Relaxed structures from a DFT study of a vacancy of S beside a vacancy of S in the same plane in free-standing monolayer GaS

They can include metastable forms and reference structures, such as a clean host or a free molecule. Learned potentials proposed many of the starting structures, and made any amorphous part.

A slab (Ga72S70, charge -1, net moment 1 μB), relaxed in HSE06:
142
Lattice="21.5908 0 0 -10.7954 18.6982 0 0 0 21" pbc="T T F"
S 0.046 2.007 8.047
S 18.018 2.042 8.241
S -1.792 5.14 8.214
S -8.945 17.6 8.163
S 8.951 17.59 8.189
S 3.601 2.086 8.263
S 1.758 5.209 8.257
S 16.237 5.185 8.312
S -3.575 8.317 8.281
S -0.021 8.329 8.272
S 3.576 8.294 8.334
S 14.417 8.283 8.347
S -5.388 11.424 8.316
S 1.788 11.436 8.317
S 5.379 11.395 8.33
S 8.991 11.384 8.332
S 12.607 11.389 8.327
S -1.8 11.468 8.294
S -7.185 14.521 8.296
S 3.588 14.539 8.323
S 7.174 14.494 8.295
S 10.797 14.494 8.276
S -3.595 14.569 8.309
S 0.001 14.576 8.321
S 5.39 17.642 8.301
S -5.383 17.671 8.289
S -1.792 17.692 8.333
S 1.805 17.682 8.335
S 7.195 2.102 8.351
S 10.814 2.1 8.371
S 14.432 2.087 8.355
S 5.369 5.202 8.362
S 8.999 5.196 8.387
S 12.629 5.193 8.388
S 7.187 8.287 8.362
S 10.805 8.282 8.367
Ga 10.803 18.645 9.155
Ga 3.576 0.001 9.305
Ga -1.7 3.049 9.26
Ga 1.727 3.093 9.26
Ga 8.99 15.55 9.317
Ga 12.592 15.578 9.318
Ga 7.22 18.685 9.332
Ga 7.188 0.016 9.392
Ga 10.805 0.015 9.414
Ga 14.418 0.003 9.397
Ga 5.357 3.112 9.396
Ga 8.998 3.115 9.437
Ga 12.638 3.111 9.437
Ga 16.286 3.109 9.375
Ga -3.528 6.218 9.391
Ga -0.058 6.226 9.377
Ga 3.516 6.207 9.398
Ga 7.172 6.214 9.437
Ga 10.819 6.213 9.448
Ga 14.474 6.205 9.425
Ga -5.354 9.334 9.377
Ga 1.758 9.341 9.371
Ga 5.367 9.321 9.407
Ga 8.995 9.317 9.419
Ga 12.622 9.318 9.412
Ga -1.798 9.375 9.358
Ga 7.184 12.431 9.383
Ga 10.801 12.432 9.373
Ga -7.187 12.454 9.379
Ga -3.595 12.487 9.372
Ga -0.008 12.489 9.376
Ga 3.585 12.459 9.388
Ga -5.404 15.598 9.362
Ga -1.802 15.608 9.387
Ga 1.803 15.601 9.392
Ga 5.399 15.573 9.372
Ga 21.462 0.045 11.63
Ga -1.142 2.473 11.624
Ga 1.431 3.158 11.739
Ga 18.05 0.004 11.803
Ga 3.5 0.053 11.766
Ga 16.455 3.132 11.834
Ga -0.473 6.198 11.84
Ga -5.341 9.34 11.837
Ga 1.736 9.336 11.831
Ga -1.799 9.42 11.826
Ga 7.182 12.432 11.844
Ga 10.804 12.436 11.833
Ga -7.198 12.48 11.839
Ga -3.608 12.511 11.834
Ga -0.007 12.507 11.838
Ga 3.582 12.465 11.848
Ga 8.99 15.54 11.778
Ga -5.434 15.629 11.822
Ga -1.813 15.623 11.849
Ga 5.411 15.587 11.834
Ga 12.55 15.629 11.781
Ga 7.152 0.031 11.852
Ga 10.804 0.025 11.875
Ga 14.447 0.027 11.856
Ga 5.257 3.123 11.854
Ga 8.979 3.116 11.899
Ga 12.689 3.118 11.896
Ga -3.122 6.214 11.853
Ga 3.399 6.203 11.863
Ga 7.139 6.208 11.898
Ga 10.843 6.208 11.909
Ga 14.589 6.199 11.889
Ga 5.352 9.315 11.868
Ga 8.994 9.315 11.88
Ga 12.636 9.315 11.873
Ga 1.808 15.616 11.853
S 3.349 2.125 12.805
S 18.332 2.085 12.803
S 1.501 5.2 12.847
S 9.017 17.598 12.83
S -9.123 17.747 12.786
S 7.115 2.103 12.917
S 10.828 2.099 12.941
S 14.558 2.109 12.896
S 5.272 5.194 12.915
S 12.705 5.198 12.94
S 16.497 5.203 12.875
S -3.543 8.33 12.883
S -0.058 8.325 12.877
S 3.528 8.296 12.913
S 7.169 8.296 12.942
S 10.817 8.299 12.948
S 14.462 8.296 12.924
S -5.392 11.448 12.894
S 1.775 11.437 12.897
S 5.376 11.408 12.915
S 8.997 11.41 12.912
S 12.609 11.414 12.91
S -1.809 11.496 12.906
S 7.199 14.516 12.885
S 10.794 14.529 12.859
S -7.239 14.587 12.87
S -3.63 14.597 12.897
S -0.004 14.588 12.908
S 3.605 14.555 12.905
S -5.486 17.716 12.869
S -1.824 17.699 12.918
S 1.828 17.694 12.922
S 5.447 17.668 12.895
S 8.987 5.195 12.953

A slab (Ga72S70, charge +2), relaxed in rev-vdW-DF2:
142
Lattice="21.6599 0 0 -10.83 18.7581 0 0 0 21" pbc="T T F"
S 0.008 2.055 8.025
S 3.64 2.068 8.24
S -1.812 5.186 8.191
S 1.825 5.208 8.23
S 0.005 8.391 8.226
S 8.991 17.672 8.23
S 7.23 2.086 8.31
S 10.843 2.088 8.327
S 14.455 2.08 8.307
S 18.07 2.058 8.253
S 5.422 5.21 8.301
S 9.027 5.206 8.328
S 12.633 5.205 8.32
S 16.22 5.198 8.261
S 3.616 8.334 8.3
S 7.22 8.327 8.319
S 10.826 8.325 8.32
S 14.43 8.334 8.303
S -3.62 8.377 8.251
S 9.02 11.445 8.309
S -5.421 11.472 8.296
S -1.805 11.489 8.282
S 1.811 11.475 8.298
S 5.413 11.451 8.312
S 12.633 11.451 8.304
S -7.217 14.582 8.285
S -3.606 14.596 8.297
S 0.006 14.6 8.304
S 3.611 14.587 8.309
S 7.211 14.567 8.295
S 10.828 14.561 8.274
S -9.011 17.69 8.257
S -5.396 17.706 8.268
S -1.795 17.722 8.307
S 1.809 17.719 8.31
S 5.406 17.701 8.279
Ga 21.634 0.006 9.187
Ga 1.761 3.057 9.177
Ga -3.611 6.26 9.19
Ga -0.017 6.275 9.152
Ga -1.74 3.077 9.269
Ga -1.807 9.416 9.341
Ga -7.197 18.737 9.338
Ga 10.838 -0.002 9.411
Ga 5.424 3.121 9.379
Ga 9.034 3.121 9.418
Ga 12.65 3.119 9.415
Ga 16.275 3.101 9.354
Ga 10.828 6.249 9.42
Ga 3.628 6.253 9.368
Ga 7.229 6.251 9.414
Ga 14.422 6.257 9.389
Ga 1.825 9.401 9.369
Ga 5.427 9.378 9.407
Ga 9.024 9.371 9.414
Ga 12.62 9.378 9.406
Ga 16.216 9.4 9.376
Ga -3.616 12.522 9.387
Ga 0.006 12.525 9.389
Ga 3.62 12.511 9.402
Ga 7.221 12.491 9.402
Ga 10.824 12.487 9.393
Ga 14.427 12.508 9.392
Ga -5.414 15.631 9.382
Ga -1.801 15.639 9.398
Ga 1.811 15.637 9.404
Ga 5.418 15.624 9.393
Ga 9.026 15.595 9.363
Ga 12.627 15.601 9.361
Ga 3.617 18.745 9.398
Ga 7.209 18.722 9.358
Ga -3.604 18.751 9.392
Ga -1.224 2.439 11.649
Ga 0.257 6.438 11.602
Ga 17.763 6.445 11.644
Ga 21.617 0.009 11.709
Ga 1.678 3.057 11.669
Ga 3.602 0.001 11.791
Ga 5.375 3.122 11.839
Ga 16.395 3.109 11.807
Ga 3.621 6.244 11.838
Ga -1.809 9.409 11.799
Ga 1.838 9.41 11.838
Ga 16.195 9.423 11.844
Ga -3.615 12.524 11.848
Ga -5.427 15.643 11.845
Ga 9.037 15.598 11.825
Ga 12.609 15.621 11.821
Ga 7.247 18.729 11.826
Ga 7.21 -0.001 11.855
Ga 10.84 0.002 11.872
Ga 14.47 0.004 11.859
Ga 9.026 3.12 11.881
Ga 12.687 3.116 11.876
Ga 7.217 6.247 11.877
Ga 10.828 6.247 11.883
Ga 14.415 6.261 11.859
Ga 5.423 9.373 11.871
Ga 9.022 9.37 11.877
Ga 12.618 9.38 11.869
Ga 0.001 12.523 11.85
Ga 3.622 12.514 11.864
Ga 7.223 12.495 11.865
Ga 10.825 12.489 11.856
Ga 14.419 12.523 11.856
Ga -1.805 15.643 11.86
Ga 1.815 15.643 11.866
Ga 5.43 15.636 11.857
S 18.334 2.12 12.81
S 1.66 5.119 12.85
S -9.096 17.788 12.837
S 3.457 2.099 12.858
S 7.175 2.085 12.948
S 14.563 2.105 12.927
S 16.328 5.208 12.922
S -3.596 8.329 12.916
S -0.024 8.299 12.909
S 3.584 8.308 12.95
S -5.419 11.477 12.95
S -1.807 11.452 12.931
S -7.241 14.618 12.94
S -3.621 14.599 12.944
S 7.234 14.592 12.946
S 10.832 14.585 12.939
S -5.455 17.736 12.934
S 9.072 17.715 12.896
S 10.858 2.089 12.963
S 5.37 5.191 12.956
S 9.017 5.203 12.975
S 12.661 5.204 12.973
S 7.21 8.324 12.973
S 10.83 8.33 12.973
S 14.445 8.335 12.958
S 1.798 11.458 12.95
S 5.411 11.453 12.963
S 9.025 11.457 12.963
S 12.634 11.462 12.958
S 0.002 14.594 12.953
S 3.623 14.596 12.955
S -1.813 17.726 12.955
S 1.83 17.731 12.959
S 5.455 17.733 12.953

A slab (Ga72S70, charge +1, net moment 1 μB), relaxed in rev-vdW-DF2:
142
Lattice="21.6599 0 0 -10.83 18.7581 0 0 0 21" pbc="T T F"
S 0.016 2.044 8.004
S -1.81 5.188 8.131
S 18.058 2.043 8.226
S 3.636 2.072 8.241
S 8.996 17.662 8.232
S 7.226 2.095 8.33
S 10.842 2.097 8.346
S 14.452 2.082 8.31
S 1.798 5.211 8.26
S 5.405 5.215 8.333
S 12.644 5.21 8.347
S 16.241 5.2 8.287
S 3.604 8.325 8.324
S 14.439 8.329 8.32
S -3.606 8.375 8.282
S -0.01 8.384 8.265
S 5.407 11.442 8.338
S 9.019 11.435 8.336
S 12.637 11.443 8.327
S -5.416 11.473 8.309
S -1.805 11.505 8.283
S 1.804 11.473 8.314
S -7.216 14.581 8.3
S -3.607 14.606 8.31
S 0.006 14.61 8.318
S 3.608 14.582 8.324
S 7.21 14.557 8.313
S 10.829 14.551 8.29
S -9.01 17.687 8.262
S -5.396 17.713 8.279
S -1.796 17.732 8.322
S 1.808 17.725 8.322
S 5.402 17.694 8.286
S 9.025 5.211 8.362
S 7.214 8.322 8.352
S 10.828 8.321 8.351
Ga 21.635 0.015 9.187
Ga -1.747 3.097 9.198
Ga 1.752 3.058 9.194
Ga -3.575 6.248 9.245
Ga -0.051 6.262 9.235
Ga -7.201 18.748 9.345
Ga 7.223 0.002 9.406
Ga 10.839 0.007 9.425
Ga 5.408 3.123 9.398
Ga 9.031 3.124 9.442
Ga 12.658 3.123 9.433
Ga 16.284 3.097 9.359
Ga 3.589 6.242 9.406
Ga 7.213 6.244 9.447
Ga 14.453 6.252 9.418
Ga -1.806 9.438 9.377
Ga 1.804 9.392 9.393
Ga 5.407 9.364 9.434
Ga 9.022 9.36 9.443
Ga 12.636 9.366 9.429
Ga 16.234 9.393 9.395
Ga -3.61 12.526 9.399
Ga 0 12.527 9.402
Ga 3.607 12.503 9.421
Ga 7.215 12.481 9.424
Ga 10.828 12.478 9.413
Ga 14.438 12.504 9.409
Ga -5.416 15.639 9.394
Ga -1.801 15.648 9.41
Ga 1.811 15.642 9.416
Ga 5.415 15.621 9.404
Ga 9.027 15.592 9.374
Ga 12.628 15.603 9.371
Ga 7.213 18.725 9.35
Ga 3.62 18.753 9.404
Ga 10.838 6.243 9.451
Ga -1.258 2.53 11.605
Ga 21.618 0.055 11.699
Ga 1.619 3.064 11.675
Ga -0.312 6.247 11.722
Ga -3.367 6.281 11.74
Ga 3.591 0.019 11.797
Ga 16.423 3.129 11.808
Ga -1.807 9.447 11.835
Ga 9.042 15.603 11.834
Ga 12.608 15.629 11.83
Ga 7.255 18.737 11.815
Ga 7.204 0.012 11.868
Ga 10.845 0.015 11.886
Ga 14.481 0.021 11.865
Ga 5.346 3.13 11.857
Ga 9.023 3.125 11.903
Ga 12.705 3.128 11.893
Ga 3.493 6.213 11.868
Ga 7.186 6.237 11.909
Ga 10.857 6.239 11.914
Ga 14.532 6.247 11.878
Ga 5.39 9.349 11.897
Ga -5.414 9.387 11.853
Ga 1.78 9.366 11.851
Ga 9.02 9.357 11.904
Ga 12.646 9.361 11.891
Ga -7.225 12.515 11.871
Ga -3.615 12.534 11.86
Ga 0 12.531 11.865
Ga 3.603 12.501 11.882
Ga 7.216 12.485 11.885
Ga 10.831 12.48 11.875
Ga 5.428 15.635 11.866
Ga -5.431 15.656 11.855
Ga -1.805 15.655 11.871
Ga 1.819 15.654 11.877
S 18.348 2.118 12.799
S 1.509 5.121 12.794
S -9.106 17.798 12.835
S 3.426 2.11 12.861
S 14.583 2.117 12.933
S 16.478 5.223 12.855
S -3.569 8.323 12.886
S -0.059 8.288 12.879
S -7.242 14.622 12.946
S 10.833 14.583 12.948
S -5.463 17.749 12.94
S 5.464 17.738 12.949
S 9.081 17.729 12.886
S 7.164 2.095 12.96
S 10.865 2.099 12.976
S 5.318 5.194 12.966
S 9.017 5.206 12.993
S 12.714 5.211 12.98
S 3.545 8.292 12.963
S 7.197 8.32 12.996
S 10.841 8.327 12.994
S 14.479 8.325 12.969
S 1.784 11.449 12.957
S 5.399 11.444 12.976
S -5.408 11.472 12.953
S -1.808 11.497 12.959
S 9.025 11.452 12.98
S 12.644 11.455 12.969
S -3.625 14.618 12.951
S 0.005 14.613 12.961
S 3.621 14.597 12.964
S 7.235 14.592 12.953
S -1.812 17.74 12.965
S 1.839 17.744 12.966

A slab (Ga72S70), relaxed in rev-vdW-DF2:
142
Lattice="21.6599 0 0 -10.83 18.7581 0 0 0 21" pbc="T T F"
S 0.015 2.055 8.007
S -1.811 5.221 8.124
S 3.629 2.078 8.248
S 18.056 2.054 8.227
S 1.773 5.222 8.242
S -0.018 8.366 8.243
S 8.999 17.673 8.236
S 7.225 2.098 8.33
S 10.841 2.1 8.345
S 14.455 2.088 8.314
S 5.396 5.218 8.343
S 16.263 5.213 8.267
S 3.593 8.319 8.328
S 14.447 8.326 8.322
S -3.6 8.362 8.257
S 5.405 11.439 8.341
S 9.019 11.436 8.341
S 12.638 11.443 8.33
S -5.415 11.474 8.308
S -1.806 11.504 8.282
S 1.801 11.47 8.313
S -7.218 14.585 8.302
S -3.607 14.611 8.307
S 0.005 14.613 8.315
S 3.608 14.583 8.324
S 7.211 14.56 8.317
S 10.829 14.556 8.294
S -9.015 17.697 8.263
S -5.398 17.718 8.28
S -1.796 17.736 8.322
S 1.809 17.729 8.322
S 5.404 17.698 8.286
S 9.024 5.214 8.366
S 12.651 5.214 8.356
S 7.21 8.322 8.357
S 10.83 8.322 8.356
Ga 21.634 0.039 9.203
Ga 1.742 3.093 9.194
Ga -1.75 3.154 9.168
Ga 3.622 -0.001 9.346
Ga 7.215 18.745 9.347
Ga 7.22 0.007 9.405
Ga 10.839 0.011 9.424
Ga 14.453 0.005 9.402
Ga 5.401 3.126 9.399
Ga 9.03 3.126 9.442
Ga 12.662 3.126 9.432
Ga 16.29 3.135 9.354
Ga 3.546 6.227 9.405
Ga 7.204 6.242 9.449
Ga 14.493 6.24 9.415
Ga -3.569 6.258 9.358
Ga -0.06 6.269 9.36
Ga -5.391 9.376 9.384
Ga -1.805 9.409 9.362
Ga 1.766 9.37 9.384
Ga 5.389 9.354 9.435
Ga 9.021 9.357 9.445
Ga 12.651 9.359 9.429
Ga -7.215 12.502 9.407
Ga -3.606 12.521 9.393
Ga -0.005 12.522 9.396
Ga 3.598 12.498 9.419
Ga 7.211 12.481 9.425
Ga 10.831 12.48 9.414
Ga -5.414 15.642 9.391
Ga -1.802 15.648 9.407
Ga 1.809 15.644 9.413
Ga 5.413 15.626 9.403
Ga 9.027 15.606 9.375
Ga 12.628 15.616 9.372
Ga 10.844 6.242 9.454
Ga -1.299 2.612 11.588
Ga -0.037 0.129 11.71
Ga 1.601 3.076 11.68
Ga 3.589 0.025 11.798
Ga 16.428 3.154 11.808
Ga -3.189 6.197 11.825
Ga -0.487 6.156 11.815
Ga 1.734 9.332 11.842
Ga -5.37 9.358 11.842
Ga -1.806 9.423 11.828
Ga 9.046 15.623 11.834
Ga 12.607 15.646 11.829
Ga 7.256 18.751 11.81
Ga 7.204 0.016 11.866
Ga 10.846 0.019 11.883
Ga 14.483 0.027 11.862
Ga 5.338 3.133 11.857
Ga 9.022 3.127 11.902
Ga 12.71 3.132 11.892
Ga 3.427 6.188 11.87
Ga 7.173 6.234 11.911
Ga 10.869 6.237 11.915
Ga 14.597 6.231 11.878
Ga 5.367 9.335 11.896
Ga 9.019 9.352 11.906
Ga 12.665 9.351 11.889
Ga -7.216 12.511 11.868
Ga -3.611 12.528 11.853
Ga -0.004 12.525 11.857
Ga 3.592 12.492 11.878
Ga 7.211 12.485 11.885
Ga 10.835 12.482 11.875
Ga 5.426 15.638 11.864
Ga -5.429 15.657 11.852
Ga -1.805 15.654 11.867
Ga 1.817 15.654 11.873
S 18.337 2.12 12.801
S 1.48 5.102 12.833
S -9.108 17.81 12.834
S 3.427 2.11 12.858
S 14.583 2.117 12.928
S 16.512 5.216 12.888
S -3.558 8.315 12.895
S -0.072 8.277 12.892
S 1.778 11.438 12.942
S -5.403 11.465 12.938
S -1.809 11.495 12.946
S -7.242 14.625 12.939
S -3.625 14.619 12.946
S 7.237 14.597 12.947
S 10.834 14.588 12.944
S -5.461 17.75 12.938
S 5.465 17.739 12.944
S 9.087 17.749 12.877
S 7.164 2.097 12.959
S 10.865 2.101 12.975
S 5.301 5.197 12.955
S 9.018 5.209 12.99
S 12.733 5.215 12.968
S 3.525 8.281 12.954
S 7.191 8.319 12.993
S 10.847 8.328 12.992
S 14.498 8.321 12.959
S 5.394 11.44 12.971
S 9.025 11.452 12.977
S 12.649 11.453 12.964
S 0.005 14.613 12.955
S 3.619 14.595 12.958
S -1.812 17.741 12.96
S 1.839 17.745 12.961

A slab (Ga72S70, charge -1, net moment 1 μB), relaxed in rev-vdW-DF2:
142
Lattice="21.6599 0 0 -10.83 18.7581 0 0 0 21" pbc="T T F"
S 0.046 2.017 8.028
S -8.967 17.656 8.134
S 18.077 2.048 8.22
S 3.621 2.09 8.233
S -1.794 5.16 8.185
S 1.77 5.226 8.231
S -0.019 8.353 8.249
S 10.833 14.542 8.244
S 8.979 17.65 8.165
S 7.224 2.105 8.319
S 10.851 2.103 8.34
S 14.478 2.09 8.325
S 5.392 5.217 8.329
S 16.288 5.199 8.282
S -3.583 8.34 8.258
S 3.591 8.32 8.304
S 7.214 8.313 8.329
S 10.842 8.308 8.334
S 14.465 8.309 8.315
S 5.399 11.432 8.3
S 9.022 11.422 8.299
S 12.65 11.426 8.294
S -5.401 11.458 8.287
S -1.803 11.501 8.266
S 1.796 11.47 8.29
S 7.198 14.541 8.265
S -7.204 14.565 8.264
S -3.603 14.612 8.28
S 0.004 14.619 8.293
S 3.602 14.584 8.295
S -5.394 17.725 8.257
S -1.795 17.744 8.304
S 1.812 17.735 8.307
S 5.409 17.698 8.274
S 9.031 5.21 8.354
S 12.67 5.207 8.355
Ga 10.844 18.704 9.16
Ga -1.706 3.068 9.269
Ga 1.741 3.102 9.256
Ga -9.024 15.627 9.311
Ga 9.02 15.602 9.313
Ga 7.242 18.745 9.335
Ga -7.236 18.755 9.301
Ga 7.215 0.012 9.387
Ga 10.842 0.012 9.411
Ga 14.465 0 9.395
Ga 5.382 3.12 9.389
Ga 9.03 3.122 9.432
Ga 12.679 3.119 9.432
Ga 16.336 3.117 9.371
Ga -3.538 6.232 9.394
Ga -0.054 6.244 9.383
Ga 3.534 6.225 9.392
Ga 7.2 6.234 9.429
Ga 10.855 6.232 9.44
Ga 14.52 6.224 9.418
Ga 9.027 9.348 9.411
Ga 12.665 9.348 9.405
Ga -5.369 9.36 9.372
Ga -1.8 9.403 9.359
Ga 1.767 9.367 9.368
Ga 5.388 9.351 9.401
Ga -7.206 12.492 9.374
Ga -3.603 12.523 9.369
Ga -0.005 12.525 9.374
Ga 3.599 12.497 9.385
Ga 7.21 12.472 9.378
Ga 10.838 12.474 9.366
Ga -5.418 15.645 9.357
Ga 1.81 15.648 9.39
Ga 5.418 15.622 9.37
Ga -1.805 15.654 9.383
Ga 21.524 0.076 11.641
Ga -1.142 2.51 11.644
Ga 1.448 3.17 11.741
Ga 3.518 0.05 11.759
Ga 7.179 0.028 11.846
Ga 18.102 0.002 11.804
Ga 5.284 3.132 11.847
Ga 16.499 3.139 11.83
Ga -5.357 9.365 11.831
Ga -1.803 9.447 11.825
Ga 1.745 9.36 11.826
Ga -7.218 12.518 11.833
Ga -3.617 12.547 11.829
Ga -0.005 12.542 11.834
Ga 3.596 12.502 11.844
Ga 7.208 12.472 11.837
Ga 10.841 12.477 11.825
Ga 5.429 15.634 11.831
Ga 9.021 15.592 11.771
Ga -5.448 15.676 11.816
Ga -1.816 15.668 11.844
Ga 1.815 15.663 11.85
Ga 12.592 15.68 11.772
Ga 10.839 0.022 11.87
Ga 14.49 0.024 11.853
Ga 9.012 3.125 11.892
Ga 12.728 3.126 11.891
Ga -3.133 6.212 11.861
Ga -0.471 6.196 11.85
Ga 3.424 6.225 11.858
Ga 7.169 6.229 11.889
Ga 10.879 6.228 11.9
Ga 14.63 6.219 11.881
Ga 5.374 9.346 11.86
Ga 9.026 9.346 11.871
Ga 12.677 9.345 11.864
S 3.371 2.129 12.826
S 18.385 2.096 12.829
S -9.152 17.806 12.799
S 7.144 2.106 12.939
S 14.601 2.112 12.919
S 1.525 5.218 12.877
S 5.299 5.209 12.935
S 16.539 5.215 12.901
S -3.553 8.348 12.903
S -0.056 8.344 12.899
S 3.546 8.323 12.935
S 14.507 8.322 12.944
S 5.397 11.444 12.936
S 9.029 11.448 12.93
S -5.408 11.48 12.914
S -1.813 11.529 12.929
S 1.783 11.469 12.919
S 12.65 11.45 12.928
S -7.26 14.632 12.888
S -3.64 14.64 12.917
S -0.002 14.63 12.931
S 3.617 14.598 12.927
S 7.225 14.562 12.906
S 10.831 14.577 12.877
S 1.832 17.747 12.945
S 5.461 17.722 12.921
S 9.044 17.654 12.853
S -5.5 17.769 12.89
S -1.828 17.751 12.939
S 10.863 2.102 12.962
S 9.02 5.21 12.972
S 12.743 5.213 12.961
S 7.197 8.324 12.96
S 10.853 8.326 12.965

A slab (Ga72S70, charge -2), relaxed in rev-vdW-DF2:
142
Lattice="21.6599 0 0 -10.83 18.7581 0 0 0 21" pbc="T T F"
S -8.923 17.623 8.033
S 0.075 1.97 8.094
S 8.95 17.629 8.096
S 18.097 2.043 8.242
S 3.617 2.097 8.226
S -1.777 5.112 8.236
S 1.77 5.217 8.235
S -7.194 14.545 8.245
S 7.184 14.524 8.233
S 10.836 14.536 8.216
S 7.225 2.107 8.32
S 10.857 2.1 8.345
S 14.492 2.087 8.341
S 5.39 5.212 8.33
S 16.307 5.182 8.307
S -3.57 8.317 8.27
S -0.019 8.338 8.266
S 3.59 8.317 8.295
S 7.217 8.305 8.314
S 10.852 8.297 8.324
S 14.479 8.293 8.319
S -5.392 11.44 8.283
S 5.393 11.424 8.275
S 9.025 11.411 8.273
S 12.659 11.412 8.276
S -1.802 11.493 8.265
S 1.791 11.464 8.282
S -3.6 14.607 8.27
S 0.001 14.616 8.287
S 3.594 14.581 8.281
S -5.392 17.726 8.254
S -1.795 17.744 8.301
S 1.812 17.734 8.305
S 5.408 17.696 8.278
S 9.037 5.204 8.351
S 12.683 5.198 8.362
Ga 10.87 18.59 9.17
Ga 7.208 12.464 9.349
Ga 10.842 12.473 9.337
Ga -9.016 15.647 9.271
Ga -5.422 15.645 9.342
Ga 9.011 15.611 9.268
Ga 7.271 18.735 9.335
Ga -7.266 18.756 9.273
Ga 7.209 0.013 9.384
Ga 10.841 0.007 9.41
Ga -1.66 2.998 9.37
Ga 1.748 3.097 9.362
Ga 5.363 3.108 9.393
Ga 9.029 3.116 9.433
Ga 12.69 3.109 9.441
Ga 16.366 3.096 9.401
Ga -3.507 6.203 9.425
Ga -0.041 6.211 9.404
Ga 3.522 6.217 9.391
Ga 7.196 6.226 9.422
Ga 10.862 6.222 9.437
Ga 14.539 6.209 9.429
Ga -5.353 9.345 9.376
Ga 5.388 9.346 9.383
Ga 9.031 9.342 9.392
Ga 12.674 9.341 9.395
Ga -1.797 9.393 9.366
Ga 1.769 9.359 9.367
Ga -7.2 12.483 9.361
Ga -3.602 12.521 9.363
Ga -0.006 12.522 9.368
Ga 3.598 12.493 9.369
Ga 1.809 15.646 9.382
Ga 5.42 15.616 9.354
Ga -1.809 15.653 9.377
Ga 3.64 18.752 9.4
Ga 21.438 0.068 11.613
Ga 3.458 0.075 11.743
Ga -1.07 2.435 11.734
Ga 9.002 15.582 11.727
Ga 12.578 15.722 11.736
Ga 7.159 0.034 11.841
Ga 18.117 0 11.814
Ga 1.318 3.263 11.848
Ga -5.347 9.364 11.834
Ga 1.754 9.373 11.826
Ga 5.383 9.356 11.84
Ga -1.801 9.457 11.831
Ga -7.22 12.524 11.818
Ga -0.008 12.548 11.828
Ga 3.598 12.505 11.828
Ga 7.205 12.463 11.806
Ga 10.844 12.478 11.793
Ga -3.623 12.556 11.823
Ga 5.429 15.627 11.815
Ga -5.465 15.686 11.799
Ga -1.827 15.673 11.837
Ga 1.811 15.663 11.842
Ga 10.831 0.019 11.87
Ga 14.49 0.016 11.857
Ga 5.242 3.126 11.852
Ga 9.002 3.12 11.892
Ga 12.733 3.117 11.898
Ga 16.53 3.122 11.863
Ga -3.094 6.208 11.894
Ga -0.441 6.208 11.882
Ga 7.167 6.224 11.881
Ga 10.885 6.221 11.897
Ga 14.648 6.208 11.892
Ga 3.433 6.255 11.856
Ga 9.032 9.343 11.851
Ga 12.685 9.342 11.854
S 3.347 2.141 12.834
S 10.826 14.575 12.827
S -9.184 17.808 12.792
S 7.135 2.109 12.935
S 14.597 2.102 12.93
S 18.377 2.071 12.88
S 5.305 5.217 12.93
S 16.549 5.213 12.922
S 1.577 5.329 12.942
S 7.204 8.327 12.942
S 14.511 8.321 12.943
S -3.548 8.361 12.918
S -0.047 8.383 12.91
S 3.57 8.358 12.93
S 5.4 11.447 12.918
S 9.032 11.445 12.902
S 12.648 11.449 12.91
S -5.411 11.486 12.907
S -1.817 11.546 12.927
S 1.786 11.485 12.911
S 7.216 14.534 12.879
S -7.275 14.636 12.859
S -3.653 14.649 12.907
S -0.009 14.635 12.923
S 3.613 14.595 12.914
S 9.008 17.583 12.859
S 1.822 17.741 12.945
S 5.45 17.703 12.912
S -5.528 17.78 12.862
S -1.841 17.752 12.934
S 10.858 2.099 12.963
S 9.022 5.21 12.967
S 12.747 5.209 12.964
S 10.857 8.324 12.952
